Relaxed structures from a DFT study of an O vacancy near the interface of amorphous SiO2 on amorphous InGaZnO4

They can include metastable forms and reference structures, such as a clean host or a free molecule. Learned potentials proposed many of the starting structures, and made any amorphous part.

A periodic cell (Ga20In20O149Si35Zn20), relaxed in HSE06:
244
Lattice="11 0 0 0 11 0 0 0 26.3236" pbc="T T T"
Si 9.343 10.08 0.075
O 7.656 9.957 0.179
O 9.786 0.545 0.418
O 6.753 1.89 0.413
O 4.688 3.741 0.543
O 1.585 7.49 0.515
Zn 8.87 2.146 0.595
Zn 0.455 5.801 0.59
Ga 6.305 0.149 0.716
O 2.204 2.511 0.723
O 2.223 10.473 0.816
In 5.415 5.781 0.89
O 9.547 6.043 0.98
O 6.67 7.436 1.084
O 10.033 9.026 1.126
In 8.633 7.605 1.845
Ga 0.939 8.7 1.925
Zn 2.998 3.878 1.992
In 1.917 1.009 2.197
O 9.046 3.225 2.182
O 1.048 4.729 2.199
O 6.035 10.766 2.469
O 4.318 5.4 2.654
Zn 4.606 9.384 2.757
Ga 10.683 3.605 2.869
O 2.717 8.459 2.856
O 10.972 7.479 3.093
O 0.753 10.251 3.103
O 5.978 2.823 3.199
O 0.431 1.995 3.297
O 3.506 10.934 3.377
O 3.111 2.533 3.454
Zn 7.845 2.498 3.466
O 8.168 8.558 3.618
Ga 5.532 4.497 3.798
Zn 3.657 6.977 3.756
Zn 7.406 10.303 3.847
O 6.998 5.592 3.913
Zn 0.793 5.896 3.91
In 5.026 1.196 4.037
O 8.542 0.846 4.241
Ga 2.223 9.852 4.172
O 5.131 8.203 4.285
O 10.345 4.519 4.502
In 10.625 0.622 4.648
Zn 6.837 7.396 4.815
In 9.935 8.159 4.773
O 2.407 6.132 4.949
Ga 2.541 2.2 5.187
O 6.161 10.878 5.269
O 1.716 0.557 5.404
In 8.392 4.948 5.38
O 4.739 4.568 5.461
O 7.283 3.168 5.599
O 2.607 9.013 5.723
O 10.526 9.84 5.706
O 8.554 6.965 5.798
O 4.234 1.873 5.917
Zn 5.06 9.312 6.002
O 0.167 7.012 6.117
O 10.095 1.863 6.31
O 1.847 3.557 6.275
Zn 10.849 3.66 6.336
Ga 3.134 4.976 6.306
In 7.917 1.257 6.363
Ga 1.873 7.527 6.529
Ga 5.633 3.529 6.753
O 6.215 7.966 7.003
O 9.432 4.8 7.284
In 1.985 10.487 7.267
O 2.971 6.379 7.465
Ga 10.013 6.622 7.535
O 8.165 10.524 7.465
O 6.112 1.839 7.608
Zn 10.028 9.826 7.588
O 4.226 10.161 7.577
Ga 4.478 0.984 7.668
O 6.571 4.919 7.68
O 3.973 3.891 7.914
Ga 7.516 8.864 7.921
O 2.713 1.271 8.187
O 1.557 8.623 8.189
Zn 10.342 1.661 8.345
O 9.206 8.125 8.255
Zn 5.677 6.638 8.405
O 8.469 2.245 8.453
Ga 2.363 3.03 8.471
O 0.292 10.981 8.456
Ga 7.942 4.044 8.61
O 0.531 3.262 8.779
O 0.349 6.153 8.816
Ga 6.787 1.499 9.403
In 2.262 6.988 9.419
O 4.323 7.657 9.52
O 6.836 9.141 9.627
O 5.001 0.732 9.684
Ga 10.754 4.682 9.707
In 4.737 9.636 9.728
O 6.597 3.318 9.929
Zn 4.794 4.09 9.85
O 8.919 4.925 9.928
Zn 0.881 9.668 10.011
O 3.078 3.035 10.27
O 6.263 6.139 10.435
O 3.451 5.575 10.589
O 7.638 0.741 10.84
O 2.836 10.138 10.759
In 8.318 9.711 10.949
O 10.271 10.386 10.88
In 3.121 1.138 11.025
O 1.342 8.014 11.112
Ga 7.905 5.865 11.224
Ga 4.753 6.748 11.321
O 0.466 4.998 11.391
O 9.734 2.551 11.485
Zn 2.311 4.301 11.539
O 8.927 7.309 11.709
In 7.701 2.659 11.824
Ga 10.55 0.935 11.879
O 1.254 1.605 12.014
O 4.749 8.498 12.074
O 5.688 2.546 12.35
In 0.085 6.943 12.396
O 7.591 4.646 12.575
Zn 10.441 3.923 12.691
In 2.685 8.925 12.724
O 7.552 9.507 12.86
O 3.587 1.185 13.085
O 4.557 5.741 13.082
O 2.17 6.876 13.399
O 9.914 0.076 13.451
Si 5.101 1.587 13.545
O 2.445 4.196 13.47
Ga 5.746 9.233 13.543
Zn 8.46 7.909 13.604
O 5.915 0.181 13.652
O 10.091 5.598 13.728
O 10.348 8.41 13.741
O 1.35 10.122 13.743
Zn 7.891 0.22 13.846
In 5.969 4.273 13.909
Si 3.109 5.645 13.902
In 1.877 2.111 14.005
O 8.218 2.125 14.046
O 10.836 2.772 14.194
Si 10.825 9.898 14.161
O 4.072 9.265 14.494
O 6.678 7.885 14.569
O 5.125 2.59 14.781
Si 9.446 2.593 15.02
Si 9.67 5.504 15.293
O 6.318 5.367 15.542
O 3.414 5.659 15.487
O 9.024 4.054 15.593
O 8.588 6.683 15.667
O 10.404 10.063 15.732
Si 6.91 6.807 15.804
O 2.099 1.926 15.964
Si 4.097 9.691 16.068
O 9.738 1.588 16.248
O 0.019 5.659 16.154
O 5.392 10.641 16.254
O 7.914 10.819 16.394
O 2.773 10.444 16.571
Si 9.521 0.042 16.654
Si 3.618 5.149 17.014
O 4.392 8.425 17.004
Si 2.474 0.945 17.149
O 4.35 3.734 17.072
Si 6.535 0.236 17.199
O 6.311 1.825 17.359
Si 0.578 5.498 17.644
Si 5.494 7.413 17.634
O 2.124 5.035 17.651
Si 4.946 2.523 17.922
O 4.561 6.114 17.918
O 3.79 1.398 17.999
O 1.271 0.877 18.226
O 9.899 10.761 18.189
O 0.469 6.97 18.312
O 10.644 4.478 18.491
O 6.562 10.582 18.674
O 6.106 8.039 19.029
Si 10.926 0.672 19.062
O 10.097 2.033 19.321
O 5.352 3.055 19.401
O 2.589 8.002 19.534
Si 1.13 7.332 19.721
Si 6.008 9.513 19.744
Si 10.386 3.54 19.776
O 4.442 9.762 20.087
O 3.161 4.021 20.464
O 0.2 8.373 20.523
O 0.289 10.993 20.471
O 1.314 5.983 20.575
O 0.702 3.466 20.7
Si 4.739 3.807 20.669
O 9.162 4.099 20.699
Si 3.392 8.736 20.731
O 5.355 5.294 20.865
Si 1.796 4.551 21.107
O 6.765 9.694 21.155
Si 0.695 9.696 21.323
O 4.122 7.597 21.634
O 2.294 9.569 21.586
O 4.998 2.949 22.011
Si 5.076 6.361 22.041
Si 8.859 3.948 22.279
O 6.53 6.928 22.409
O 7.575 3.017 22.529
O 1.939 4.714 22.699
O 10.962 9.753 22.744
Si 6.849 10.311 22.671
O 6.166 0.776 22.781
O 8.979 8.002 22.821
O 8.441 10.564 22.924
Si 6.157 2.369 22.968
O 10.189 3.405 23.013
O 8.577 5.389 23.017
Si 7.909 6.87 23.205
O 4.397 5.559 23.303
Si 9.516 9.449 23.357
O 6.235 9.331 23.775
Si 2.95 5.071 23.888
O 5.812 2.787 24.5
Si 10.603 3.447 24.581
O 2.398 6.365 24.707
O 0.777 2.371 24.831
O 3.003 3.717 24.791
O 7.633 6.924 24.809
O 9.694 9.451 24.951
O 3.024 0.943 25.097
O 2.854 9.099 25.068
O 10.923 4.941 25.167
O 9.178 3.177 25.338
Si 2.288 2.384 25.429
In 8.727 5.265 25.625
In 6.226 8.454 25.595
Si 2.78 7.59 25.7
Si 3.21 10.497 25.865
Si 5.98 3.188 26.059
O 6.887 4.545 26.239
O 4.333 7.287 26.168
O 4.826 10.312 26.265

A periodic cell (Ga40In40O299Si70Zn40, charge +2), relaxed in HSE06:
489
Lattice="11 11 0 -11 11 0 0 0 26.3236" pbc="T T T"
Si -1.655 10.067 0.048
Si 9.312 10.06 0.118
O -3.344 9.95 0.157
O 7.624 9.959 0.22
O -1.211 11.538 0.358
O 9.777 11.536 0.356
O -4.255 12.883 0.361
O 6.745 12.888 0.404
O 1.577 7.497 0.526
Zn -2.117 13.14 0.542
O -6.32 14.743 0.53
O 4.673 14.731 0.541
O 1.571 18.496 0.517
Zn -2.133 2.135 0.57
Zn 0.444 5.811 0.589
Zn 0.459 16.807 0.604
O 2.192 2.507 0.735
Ga -4.693 11.146 0.702
Ga 6.279 11.16 0.738
O 2.194 13.508 0.732
O -8.807 10.465 0.82
O 2.198 10.469 0.819
In -5.597 5.773 0.885
In 5.417 5.772 0.909
O -1.463 6.049 0.976
O -1.448 17.049 0.993
O -4.346 7.434 1.093
O 6.678 7.419 1.105
O -0.97 9.03 1.115
O -0.996 20.053 1.207
In -2.375 7.615 1.836
Ga 0.931 8.718 1.923
In -2.369 18.588 1.885
Ga 0.941 19.711 1.931
Zn 2.996 3.884 1.999
Zn 2.995 14.882 1.993
O -1.924 14.224 2.131
O -1.937 3.211 2.158
O 1.052 4.733 2.187
In -9.078 12.006 2.205
In 1.906 12.009 2.206
O 1.052 15.732 2.207
O -4.954 10.798 2.465
O 6.018 10.778 2.491
O 4.316 16.403 2.649
O 4.327 5.399 2.67
Zn -6.392 9.406 2.73
O -8.276 8.473 2.847
Zn 4.59 9.397 2.776
Ga -0.31 3.605 2.857
O 2.712 8.47 2.859
Ga -0.305 14.603 2.865
O -0.034 7.486 3.082
O -10.238 10.262 3.116
O 0.741 10.263 3.104
O -0.023 18.475 3.092
O 5.984 13.824 3.189
O -4.998 13.85 3.209
O 0.455 2.01 3.313
O 0.435 13.001 3.325
O -7.485 10.948 3.379
O 3.487 10.949 3.391
Zn -3.139 13.489 3.385
Zn 7.85 13.493 3.434
O -7.866 13.546 3.465
O 3.11 13.545 3.457
O -2.833 8.587 3.598
O 8.151 8.552 3.652
Zn 3.665 17.992 3.738
Zn 3.659 6.99 3.754
Zn -3.584 10.331 3.836
Ga -5.445 15.521 3.817
Ga 5.544 15.502 3.778
O -3.99 5.598 3.872
Zn 0.791 5.905 3.89
Zn 7.401 10.307 3.856
O -3.977 16.618 3.919
Zn 0.795 16.896 3.922
In -5.971 12.224 4.032
In 5.019 12.209 4.038
Ga -8.764 9.857 4.175
Ga 2.203 9.859 4.175
O -2.459 11.883 4.23
O 8.546 11.85 4.225
O -5.858 8.229 4.265
O 5.13 8.213 4.298
O -0.651 4.526 4.487
O -0.642 15.496 4.517
In -0.37 0.631 4.646
In -0.392 11.647 4.681
Zn -4.159 7.406 4.764
In -1.074 8.157 4.76
In -1.06 19.166 4.763
O 2.401 6.138 4.933
Zn 6.837 7.405 4.857
O 2.425 17.132 4.931
Ga -8.454 13.209 5.189
Ga 2.529 13.208 5.18
O -4.814 10.93 5.278
O 6.163 10.902 5.277
In -2.602 4.964 5.355
O -9.272 11.569 5.423
O 1.69 11.578 5.428
O 4.764 15.583 5.446
In -2.571 15.942 5.359
O -6.232 15.623 5.484
O -3.727 14.219 5.649
O 7.287 14.191 5.593
O -8.372 9.012 5.715
O 2.612 9.027 5.721
O -0.471 9.838 5.681
O -0.465 20.844 5.687
O -2.47 6.978 5.766
O -2.416 17.951 5.828
O -6.756 12.899 5.927
O 4.217 12.876 5.914
Zn -5.929 9.325 5.977
Zn 5.049 9.336 5.999
O 0.154 7.003 6.108
O 0.173 17.996 6.075
O -0.911 1.882 6.29
O 1.856 3.566 6.287
Zn -0.153 3.675 6.315
Ga 3.135 5.002 6.291
In 7.908 12.275 6.342
O 1.853 14.565 6.296
Ga 3.159 15.99 6.287
In -3.143 12.271 6.354
O -0.976 12.879 6.356
Zn -0.157 14.654 6.395
Ga 1.855 7.544 6.508
Ga 1.871 18.525 6.501
Ga 5.657 14.553 6.741
Ga -5.342 14.585 6.775
O -4.773 8.007 7
O 6.239 7.996 6.987
O -1.571 4.815 7.276
In -8.98 10.495 7.276
In 2 10.499 7.279
O -1.596 15.811 7.33
O 8.177 10.553 7.447
O 2.976 17.39 7.444
O 2.951 6.399 7.45
Ga -0.971 6.622 7.55
O -6.759 10.209 7.528
O -2.799 10.562 7.463
Ga -1.006 17.658 7.493
Zn -0.947 9.822 7.555
O 4.225 10.189 7.577
O 6.114 12.864 7.604
Zn -0.967 20.848 7.553
O -4.412 4.93 7.694
Ga -6.48 12.029 7.659
Ga 4.479 12.013 7.658
O -4.868 12.941 7.668
O -4.472 15.921 7.833
Ga -3.459 8.899 7.897
Ga 7.523 8.908 7.92
O -7.037 14.923 7.908
O 3.991 14.908 7.876
O 1.537 19.615 8.138
O -1.785 8.134 8.231
O 1.511 8.63 8.154
O -8.257 12.294 8.249
O 2.715 12.291 8.219
Zn -0.664 1.666 8.315
O -1.791 19.157 8.254
Ga 2.358 3.072 8.435
Zn -5.274 6.65 8.382
Zn 5.703 6.71 8.41
O -10.703 11 8.421
O 0.285 11.002 8.439
Zn -0.71 12.657 8.375
O 8.471 13.245 8.445
Ga 2.35 14.067 8.402
Ga -3.022 4.048 8.597
O -2.564 13.293 8.628
O 0.505 14.286 8.731
Ga -3.028 15.101 8.675
O 0.535 3.253 8.762
O 0.347 6.153 8.844
O 0.355 17.212 8.77
In 2.258 7.018 9.39
Ga 6.794 12.518 9.403
In 2.307 18.018 9.388
O -6.621 7.664 9.477
O 4.306 7.721 9.476
Ga -4.231 12.629 9.54
O -4.149 9.235 9.593
O 6.851 9.197 9.627
In -6.251 9.651 9.645
O -5.962 11.755 9.626
Ga -0.225 15.742 9.65
Ga -0.19 4.658 9.734
In 4.739 9.693 9.749
O 5.004 11.769 9.682
Zn 4.824 15.113 9.779
Zn -6.226 15.177 9.783
O 6.619 14.331 9.94
Zn 0.838 20.61 9.91
O -2.028 4.84 9.963
Zn 0.803 9.71 9.981
O -2.063 15.99 9.992
O 3.087 14.087 10.205
O -4.465 14.405 10.193
O -7.936 14.061 10.276
O -4.673 6.168 10.426
O 6.34 6.352 10.408
O -8.247 10.081 10.431
O 3.525 5.614 10.547
O 3.511 16.602 10.542
O 2.721 10.198 10.671
In -7.957 12.078 10.726
O -0.803 10.527 10.832
O 7.674 11.752 10.833
In 8.351 9.725 10.943
In -2.763 9.928 10.915
O 10.312 10.359 10.885
In 3.037 12.184 10.898
O 1.325 8.045 11.07
O -3.538 11.89 11.098
O 1.409 19.043 11.118
Ga -3.064 5.798 11.229
Ga -3.022 17.098 11.154
Ga -6.198 6.754 11.294
Ga 4.777 6.89 11.257
O 0.564 16.01 11.292
O 0.618 4.947 11.387
O -1.15 2.493 11.493
Zn 2.399 15.34 11.505
Zn 2.477 4.343 11.603
O -1.422 13.619 11.579
O -1.99 7.182 11.712
O -1.917 18.461 11.654
In 7.794 13.658 11.806
Ga -0.381 0.873 11.891
O 4.702 8.75 11.907
Ga -0.513 12.026 11.907
O 1.203 12.711 11.956
O 1.386 1.433 12.123
O -6.246 8.485 12.054
In -3.441 13.86 12.102
In 0.085 6.923 12.332
O -7.044 11.253 12.415
O 5.778 13.45 12.377
In 0.241 17.918 12.397
O -3.405 4.599 12.586
In -8.236 9.085 12.607
In 2.628 9.054 12.619
Zn -0.299 14.811 12.594
Zn -0.313 3.793 12.686
O -3.477 16.099 12.717
O -3.468 9.483 12.796
O 7.599 9.577 12.918
O -5.412 13.474 12.88
O 4.51 6.22 13.017
O 3.574 12.104 12.961
O 4.588 16.707 13.046
Ga 5.751 9.159 13.421
O -1.113 11.063 13.442
Si -6.106 12.07 13.413
O 2.454 15.221 13.441
O 2.252 17.93 13.379
O 2.839 4.39 13.541
O 2.043 7.067 13.47
Zn -2.517 7.901 13.484
O 9.971 11.028 13.483
Si 5.067 12.509 13.509
Ga -5.257 9.133 13.551
Zn -2.403 19.014 13.559
O -0.699 5.46 13.67
O -0.631 8.416 13.673
O -0.557 16.434 13.661
O 6.622 7.446 13.799
O 1.335 10.195 13.752
O 5.859 11.112 13.774
Zn -3.089 11.215 13.752
O -0.503 19.375 13.807
Si 3.165 5.999 13.87
O -9.59 10.214 13.899
Zn 7.85 11.255 13.863
In 5.921 15.183 13.855
Si 3.146 16.668 13.876
O -5.013 11.038 13.969
In 1.963 13.098 13.977
O 8.256 13.105 14.041
Si -0.192 9.89 14.148
O -2.782 13.121 14.081
O -0.111 13.605 14.128
Si -3.966 16.903 14.111
O -0.086 2.612 14.197
In -9.26 12.413 14.207
Si -0.149 20.878 14.246
O -4.361 7.7 14.366
In -6.293 14.689 14.419
O 4.142 9.104 14.5
O -6.943 9.239 14.534
O -7.119 12.753 14.524
O 4.944 13.54 14.723
Si -1.497 2.535 15.008
Si -1.476 13.503 14.99
O -4.827 15.906 14.986
O -2.57 17.339 14.954
Si -1.226 16.416 15.126
Si -1.247 5.454 15.178
O -2.364 6.623 15.38
O -4.619 5.228 15.496
O 3.47 5.863 15.499
O 3.464 16.664 15.462
O -1.847 4.014 15.569
Si -4.012 6.672 15.586
O -1.766 14.976 15.583
O -0.661 9.988 15.718
O -0.605 21.038 15.803
Si 4.025 9.638 16.024
O 2.061 13.072 15.967
Si -6.979 9.628 16.115
O 1.675 1.817 16.176
O -0.01 5.772 16.157
O -1.255 12.499 16.229
O -0.176 16.944 16.208
O -1.311 1.553 16.272
O 2.788 10.598 16.34
O 5.422 10.317 16.437
O -5.653 10.479 16.441
O -3.125 10.778 16.512
O 7.903 10.751 16.48
O -8.256 10.483 16.59
Si -1.511 10.972 16.668
Si 9.502 11.023 16.72
O -6.585 14.791 16.786
Si 3.496 5.15 16.946
O -4.388 7.35 16.999
O -6.867 8.333 17.048
Si 3.551 16.134 16.992
O 3.862 8.392 17.066
Si 2.458 12.022 17.078
O 4.301 14.723 17.066
O -4.798 12.803 17.243
Si 6.515 11.14 17.259
Si -4.508 11.187 17.271
Si -8.644 11.908 17.282
O 6.228 12.726 17.314
O 2.03 4.715 17.448
O 2.011 16.047 17.519
Si 0.59 5.453 17.584
Si 0.503 16.62 17.63
Si -5.767 7.463 17.842
Si -6.092 13.582 17.834
Si 4.916 13.514 17.907
O 3.754 12.39 17.994
O -7.313 12.565 17.969
O 4.444 17.065 17.988
O 4.161 6.09 18.102
O 0.929 6.93 18.204
O -1.094 10.73 18.202
O 1.274 11.816 18.159
O 9.888 10.785 18.257
Si 4.253 7.659 18.402
O 0.527 18.065 18.352
O -0.419 4.638 18.538
O -9.646 11.684 18.525
O -0.426 15.591 18.474
O 6.578 10.583 18.786
O -4.515 10.683 18.806
Si -0.072 11.698 19.007
Si -0.102 0.655 19.187
O -5.258 8.146 19.23
O 5.573 8.167 19.18
O -0.867 13.082 19.221
O -5.687 14.291 19.225
O -0.823 2.101 19.284
O 5.363 14.068 19.369
O 2.967 8.05 19.556
O 2.598 19.158 19.613
Si 1.385 7.321 19.664
Si -0.631 14.591 19.721
Si -0.665 3.612 19.775
Si 1.178 18.4 19.771
Si -5.122 9.637 19.88
Si 5.942 9.635 19.895
O 0.43 8.41 20.313
O -6.642 9.995 20.321
O 4.44 10.052 20.401
O 0.29 11.037 20.44
O 3.147 14.946 20.442
O 3.121 3.825 20.49
O 1.662 6.057 20.571
O -10.923 11.004 20.643
O 0.682 14.527 20.64
Si 4.734 14.818 20.643
Si -6.279 14.862 20.61
O 1.433 17.022 20.554
O 0.2 19.375 20.608
O 0.63 3.642 20.715
O -1.916 4.084 20.695
O -1.857 15.079 20.68
O 5.098 5.431 20.818
O 5.259 16.342 20.844
Si -7.654 8.866 20.865
Si 3.499 8.914 21.003
Si 1.85 4.546 21.137
Si 1.813 15.559 21.083
O 6.803 9.644 21.236
O -4.257 9.725 21.227
Si 0.656 9.724 21.259
Si 0.616 20.708 21.437
O -6.927 7.678 21.713
O 2.232 9.597 21.651
O -8.788 9.654 21.707
O 4.143 7.724 21.85
O -5.833 14.015 21.891
Si -5.991 6.398 22.044
O 5.035 13.959 21.977
Si 5.044 6.384 22.12
Si -2.17 3.928 22.291
Si -2.09 14.935 22.275
O -4.523 6.932 22.405
O 6.542 6.853 22.374
O -0.136 9.66 22.625
O -3.333 13.963 22.562
O 7.589 13.951 22.553
O 1.96 4.736 22.716
Si -4.193 10.336 22.74
O 1.931 15.698 22.68
O -2.089 7.98 22.801
Si 6.836 10.299 22.758
O -4.864 11.807 22.827
O 6.128 11.752 22.795
O -2.069 18.995 22.825
O -0.077 20.714 22.875
O -0.813 3.425 23.001
O -2.482 5.368 23.008
O -2.598 10.567 22.997
Si -4.789 13.401 22.962
Si 6.145 13.354 22.972
O -0.742 14.426 22.99
O -2.398 16.373 23.001
O 8.412 10.553 23.056
Si -3.153 6.846 23.205
Si -3.096 17.829 23.213
O 4.362 16.564 23.298
O 4.402 5.55 23.358
Si -1.543 9.411 23.354
Si -1.529 20.402 23.448
O 6.175 9.293 23.807
O -4.828 9.352 23.821
Si 2.944 5.068 23.94
Si 2.919 16.07 23.886
O 5.784 13.782 24.494
O -5.194 13.873 24.461
Si -0.406 3.455 24.576
Si -0.384 14.453 24.574
O 2.395 6.371 24.729
O 2.366 17.367 24.699
O 0.765 2.374 24.828
O 2.99 3.703 24.804
O -3.404 6.911 24.809
O 0.768 13.358 24.841
O 2.98 14.72 24.792
O -3.403 17.878 24.805
O -1.279 9.409 24.933
O -1.377 20.318 25.037
O -8.154 9.096 25.071
O 2.853 9.099 25.073
O -7.987 11.935 25.11
O 3.017 11.94 25.103
O -0.083 4.948 25.159
O -0.072 15.936 25.186
O -1.835 3.184 25.322
O -1.832 14.182 25.289
Si 2.269 2.369 25.444
Si 2.278 13.382 25.438
In -2.289 5.263 25.632
In -4.809 8.441 25.616
In 6.225 8.444 25.642
Si 2.778 7.597 25.726
In -2.268 16.256 25.651
Si 2.76 18.585 25.697
Si -7.807 10.487 25.878
Si 3.198 10.498 25.879
Si -5.025 14.2 26.044
Si 5.963 14.183 26.055
O -4.129 4.539 26.232
O -6.687 7.27 26.162
O 4.329 7.285 26.192
O -6.197 10.301 26.305
O 4.808 10.314 26.291
O -4.103 15.537 26.275
